Relaxed structures: amorphous Co47Fe23Ta17B13

A learned potential made each cell by melting and quenching, and DFT then relaxed it at 0 K.

A cell of the glass, with its volume free (B13Co46Fe23Ta17), relaxed in r2SCAN:
99
Lattice="10.4654 0 0 0 10.4654 0 0 0 10.4654" pbc="T T T"
Co 8.794 7.681 0.143
Co 9.87 10.125 0.227
Ta 8.931 5.101 0.524
Fe 0.547 8.008 0.934
Co 4.168 8.313 0.984
Ta 8.965 2.195 1.051
Fe 5.058 5.633 1.121
Co 4.697 2.978 1.439
Co 0.757 3.268 1.362
Fe 2.918 4.279 1.398
Fe 0.85 5.642 1.398
Co 7.059 6.825 1.533
Co 6.893 3.836 1.582
Ta 1.287 0.748 1.772
Co 6.872 0.907 2.057
Fe 8.515 8.939 2.061
Fe 6.156 9.115 2.062
Ta 4.238 0.529 2.251
Co 2.964 6.597 2.29
Co 2.224 9.007 2.538
Fe 9.115 6.668 2.746
B 0.134 9.137 2.691
Fe 9.341 0.464 2.807
Co 9.502 4.395 2.998
B 4.172 8.867 3.055
Co 0.885 7.108 3.191
Fe 5.161 7.073 3.188
Co 2.734 2.475 3.265
Fe 4.243 4.738 3.367
Co 6.635 5.166 3.43
Co 0.221 2.32 3.477
Co 1.478 4.538 3.524
Co 5.417 2.76 3.559
B 6.035 0.903 4.039
Ta 7.922 2.641 3.969
Co 7.247 7.733 4.045
Co 7.631 10.248 4.113
Fe 0.767 10.441 4.202
B 3.486 7.934 4.344
Co 9.51 8.49 4.367
Fe 3.001 10.041 4.66
Co 2.692 6.122 4.817
Co 0.126 6.036 5.048
Co 4.358 1.417 5.101
Ta 5.496 9.258 5.101
Ta 8.145 5.639 5.245
Fe 1.345 8.248 5.16
Co 9.443 1.045 5.324
Co 10.068 3.542 5.278
Fe 3.618 3.753 5.415
Co 6.055 3.733 5.64
Ta 5.13 6.266 5.635
Ta 1.723 1.781 5.717
B 10.298 9.627 5.917
Co 1.494 4.447 6.12
Co 8.171 9.534 6.265
Ta 6.667 1.269 6.423
Co 3.451 8.089 6.352
Co 8.306 3.21 6.732
Co 7.081 7.591 6.825
Co 9.839 7.744 6.785
Fe 9.735 5.157 7.2
Co 1.457 9.469 7.228
B 5.072 4.437 7.313
Co 6.916 5.267 7.342
B 5.199 8.146 7.262
Ta 3.813 0.051 7.382
Co 4.261 2.54 7.386
Ta 1.731 6.757 7.385
Ta 10.061 0.657 7.752
Co 1.657 2.653 7.915
Fe 3.082 4.569 7.867
Co 6.127 9.742 8.012
B 7.856 0.102 8.079
B 0.938 4.533 8.072
Co 4.741 6.286 8.153
Co 6.325 3.156 8.33
B 1.834 0.732 8.394
B 5.442 1.262 8.628
B 8.109 4.261 8.603
Fe 8.458 6.493 8.602
Co 8.464 8.825 8.571
Co 3.91 8.417 8.84
Fe 8.2 1.84 8.946
Fe 0.244 8.444 9.007
Co 9.921 3.504 9.129
Co 0.306 6.104 9.44
Co 4.435 4.204 9.688
Ta 6.173 7.774 9.69
Co 6.606 5.244 9.806
Fe 0.625 1.615 9.93
Ta 3.329 1.921 9.888
Fe 1.721 4.145 9.889
B 7.57 3.439 10.086
Ta 2.915 6.513 10.128
Ta 2.368 9.711 10.123
Fe 5.069 10.276 10.216
Co 6.146 1.983 10.448
Fe 7.527 10.255 10.355

A cell of the glass, with its volume free (B13Co48Fe23Ta17), relaxed in r2SCAN:
101
Lattice="10.5288 0 0 0 10.5288 0 0 0 10.5288" pbc="T T T"
Fe 4.909 2.491 0.135
Co 0.97 1.78 0.15
B 8.135 9.705 0.21
Co 8.104 7.739 0.492
Co 6.605 0.595 0.614
Co 0.819 4.109 0.658
Co 3.025 0.404 0.842
Co 1.435 6.518 0.805
Co 4.171 6.916 0.831
Fe 9.295 0.642 0.868
Fe 10.399 8.4 1.026
Fe 2.372 8.619 1.237
B 9.12 4.037 1.251
Co 3.039 4.8 1.291
Co 4.835 9.299 1.303
Co 7.412 2.83 1.456
Ta 5.633 4.775 1.516
Fe 2.597 2.499 1.739
Co 7.959 5.514 1.84
Fe 10.347 2.63 2.073
Fe 6.227 7.313 2.11
Fe 7.366 9.556 2.261
Ta 0.926 0.221 2.371
B 7.122 1.135 2.463
Ta 4.866 0.901 2.634
B 3.997 7.961 2.626
B 9.496 9.596 2.58
Ta 0.081 5.476 2.724
Co 8.828 7.652 2.696
Co 2.348 6.834 2.971
Fe 4.427 3.43 3.098
Co 8.893 1.108 3.196
Co 3.031 9.772 3.193
Co 8.735 3.619 3.476
Co 2.085 4.088 3.478
Co 4.414 6.058 3.602
Co 5.313 8.932 3.71
Ta 0.511 8.205 3.842
Co 6.58 2.627 3.918
Fe 6.57 5.106 4.046
Co 2.824 1.715 4.069
Co 8.781 5.843 4.248
Co 6.804 0.265 4.373
Fe 0.359 2.03 4.366
Co 9.178 9.832 4.646
Ta 7.329 7.958 4.662
Co 1.481 10.448 5.088
Ta 3.192 8.438 5.249
Co 4.468 0.146 5.318
B 1.937 3.292 5.357
Ta 1.984 5.836 5.369
B 10.262 6.516 5.441
Ta 4.258 3.949 5.526
Co 8.616 1.753 5.585
B 5.523 8.927 5.718
Fe 7.551 3.85 5.843
Ta 10.22 4.138 5.776
Fe 4.975 6.67 5.874
Fe 5.884 2.03 6.162
Co 0.732 8.281 6.296
Fe 3.004 1.651 6.391
Co 8.244 6.08 6.402
Fe 8.988 8.232 6.576
Fe 9.84 0.037 6.758
Co 0.704 1.946 6.75
Ta 7.118 10.302 6.886
Fe 6.59 7.828 7.209
B 4.601 0.84 7.308
Fe 2.248 3.727 7.418
Co 3.728 5.416 7.518
Fe 4.54 9.278 7.535
B 9.344 2.34 7.595
Co 2.703 7.488 7.633
Ta 6.204 5.057 7.726
Ta 0.204 6.205 7.707
Ta 1.843 9.983 7.675
Co 7.359 2.534 7.969
Co 4.603 2.963 8.128
Co 8.806 4.379 8.069
Fe 8.078 6.744 8.644
Co 4.861 7.136 8.689
Co 5.779 0.863 8.822
Co 10.468 0.977 8.823
Fe 0.348 3.509 8.768
Co 3.304 1.011 8.996
Ta 9.508 8.901 8.971
Co 8.165 0.54 9.174
Co 1.909 5.341 9.335
Co 1.213 7.839 9.439
B 3.09 6.894 9.672
Ta 6.27 8.945 9.72
Co 3.503 8.982 9.683
Co 4.436 4.887 9.758
Co 2.724 3.126 9.86
B 7.072 2.114 9.978
Fe 7.244 4.209 9.978
Co 9.137 2.763 10.095
Co 1.145 10.066 10.217
Ta 9.678 5.78 10.323
Co 6.451 6.35 10.274
B 4.735 0.191 10.378

A cell of the glass, with its volume free (B13Co46Fe23Ta17), relaxed in r2SCAN:
99
Lattice="10.469 0 0 0 10.469 0 0 0 10.469" pbc="T T T"
Co 4.414 7.024 0.033
Fe 2.498 1.169 0.177
Fe 5.173 2.259 0.199
B 7.128 8.48 0.347
Fe 9.626 3.349 0.361
Co 1.459 3.221 0.45
Fe 9.189 9.514 0.629
Fe 10.435 1.183 0.726
Fe 7.502 4.734 0.674
B 3.541 3.672 0.818
B 4.33 0.453 0.933
Co 8.436 7.098 0.973
Co 5.313 9.129 1.073
Ta 8.002 1.55 1.638
Ta 10.274 5.331 1.604
Fe 1.709 7.12 1.617
Co 1.093 9.684 1.598
B 1.626 1.222 2.025
Fe 3.997 5.655 1.957
Co 6.097 6.917 1.971
Fe 5.733 0.795 2.304
Fe 2.058 4.396 2.31
Co 7.521 9.195 2.281
Co 3.375 2.282 2.433
Ta 5.693 3.776 2.401
Fe 3.705 7.94 2.445
Co 8.43 3.761 2.506
Co 3.277 10.261 2.475
Co 0.309 2.609 2.747
Ta 9.972 7.954 2.768
Fe 8.085 6.047 3.127
B 1.795 8.683 3.223
Fe 9.54 10.464 3.151
Co 5.536 9.012 3.545
B 3.687 4.573 3.712
B 6.669 2.182 3.81
Ta 1.875 6.311 3.999
Co 7.241 0.269 4.229
Fe 8.893 2.151 4.201
Co 4.6 6.396 4.152
Ta 1.519 0.614 4.251
Co 9.909 4.561 4.305
Fe 2.271 3.274 4.462
Co 7.317 4.042 4.524
Ta 4.636 1 4.599
Co 6.641 7.078 4.613
Co 8.27 8.708 4.706
Co 4.95 3.386 4.764
B 0.291 2.629 4.914
Co 0.441 8.822 4.856
Ta 3.27 8.893 4.98
B 8.023 5.703 5.236
Fe 9.831 6.719 5.411
Co 9.483 0.429 5.686
Co 3.396 5.001 5.772
Co 5.654 8.913 5.902
B 2.979 0.465 6.239
Ta 7.087 2.144 6.213
Co 6.016 5.062 6.192
Co 1.365 1.831 6.4
Ta 0.886 4.484 6.386
Fe 1.738 7.274 6.357
Co 4.404 7.044 6.542
Co 7.36 10.065 6.723
Co 9.604 2.563 6.82
Fe 3.492 2.754 6.761
Co 9.34 8.71 6.83
Co 8.726 4.748 6.871
Co 4.872 0.6 7.049
Ta 7.449 7.053 7.109
Ta 1.063 9.885 7.074
Co 3.456 9.14 7.539
Co 10.303 6.604 7.804
Co 5.506 3.289 7.945
Co 2.386 5.661 7.857
Co 2.687 0.893 8.308
Fe 4.673 5.57 8.319
Ta 8.959 0.289 8.526
Co 6.559 1.125 8.55
Co 6.922 4.995 8.495
B 4.455 1.831 8.641
B 3.554 7.377 8.587
Co 1.6 7.898 8.611
Ta 5.7 8.744 8.63
B 10.196 8.69 8.67
Fe 0.624 2.019 8.795
Ta 8.137 2.995 8.912
Co 0.325 4.342 8.903
Co 3.221 3.407 9.145
Co 8.334 8.222 9.165
Co 4.582 0.13 9.536
Fe 8.982 5.71 9.48
Co 0.782 10.104 9.633
Fe 6.6 6.653 9.942
Ta 2.375 5.625 10.237
Ta 2.941 8.969 10.342
Co 0.168 7.676 10.442
Fe 6.97 0.033 10.465
Co 5.171 4.651 10.455

A cell of the glass, with its volume free (B13Co48Fe23Ta17), relaxed in r2SCAN:
101
Lattice="10.5259 0 0 0 10.5259 0 0 0 10.5259" pbc="T T T"
Fe 2.983 0.077 0.045
Fe 4.043 5.53 0.119
B 9.205 6.758 0.187
Co 0.581 7.405 0.162
Fe 9.829 0.836 0.412
Co 2.609 2.87 0.491
Fe 8.976 8.817 0.647
Fe 2.752 7.875 0.708
B 1.408 1.295 0.803
Co 5.067 7.491 0.931
Fe 0.869 9.589 0.87
Co 6.474 4.261 1.1
Ta 1.578 5.143 1.115
Ta 9.162 4.616 1.242
Co 8.249 2.372 1.55
Ta 7.318 6.756 1.538
Co 6.666 9.251 1.493
Ta 5.944 1.145 1.747
Co 4.318 9.596 1.67
Co 0.322 2.804 1.752
Co 8.539 0.088 2.222
Co 3.291 1.129 2.153
Ta 4.264 3.731 2.194
B 5.317 5.835 2.175
Co 9.713 7.061 2.222
Fe 3.395 6.36 2.478
Co 0.939 0.604 2.719
B 8.237 8.681 2.674
B 9.711 1.624 2.825
Fe 1.374 7.283 2.801
Co 6.66 2.935 3.127
Fe 10.338 9.188 3.244
Fe 2.62 9.256 3.159
Co 2.032 2.791 3.296
Co 0.256 4.969 3.288
B 8.773 5.722 3.331
Ta 5.367 7.94 3.5
Fe 6.734 5.217 3.574
Co 9.011 3.555 3.688
B 4.747 5.693 3.904
Co 7.02 9.871 3.941
Co 4.745 10.46 3.87
Co 8.274 1.33 4.173
Co 4.402 2.301 4.207
Fe 2.564 4.735 4.18
Co 7.963 7.449 4.196
B 6.189 1.276 4.386
Co 2.556 0.764 4.58
Fe 10.345 6.931 4.642
Ta 0.29 1.708 4.958
Ta 3.021 7.019 5.045
Fe 1.145 9.077 5.237
Fe 6.657 3.127 5.389
Co 4.669 4.519 5.484
Ta 9.052 9.696 5.465
Ta 8.517 5.282 5.61
Co 6.033 6.44 5.589
Co 3.669 9.37 5.583
Co 0.363 4.273 5.693
Co 2.826 2.788 5.944
Co 8.866 2.72 6.063
Co 7.14 0.743 6.166
Co 4.663 0.95 6.228
Ta 6.125 8.861 6.221
Co 8.543 7.608 6.594
Co 2.418 5.084 6.757
Fe 1.829 0.321 6.872
Ta 0.382 6.645 7.109
Co 2.626 7.995 7.26
Co 1.028 2.534 7.407
B 7.32 2.509 7.391
Fe 5.128 3.047 7.499
Co 7.038 4.537 7.473
Fe 0.037 9.24 7.55
Ta 4.52 6.012 7.579
Co 9.473 4.016 7.839
B 8.758 5.911 7.937
Co 4.21 9.739 7.857
Ta 9.253 1.135 7.958
Co 6.816 6.916 7.969
Co 7.906 9.513 7.978
B 0.956 4.54 8.061
Co 6.228 1.023 8.351
Ta 3.326 1.523 8.532
Fe 2.956 4.023 8.894
Co 9.241 7.724 8.948
Fe 2.153 6.338 9.131
Co 0.906 0.561 9.181
Co 4.299 7.875 9.22
Co 1.91 8.956 9.202
Co 5.604 4.515 9.309
Co 10.285 5.488 9.512
B 9.73 9.733 9.461
Ta 7.586 2.837 9.733
Fe 7.789 5.593 9.715
Ta 0.396 3.029 9.788
B 5.836 6.483 9.808
Fe 6.849 8.319 9.822
Fe 5.297 10.113 9.966
Co 7.624 0.227 10.229
Co 4.889 2.391 10.327
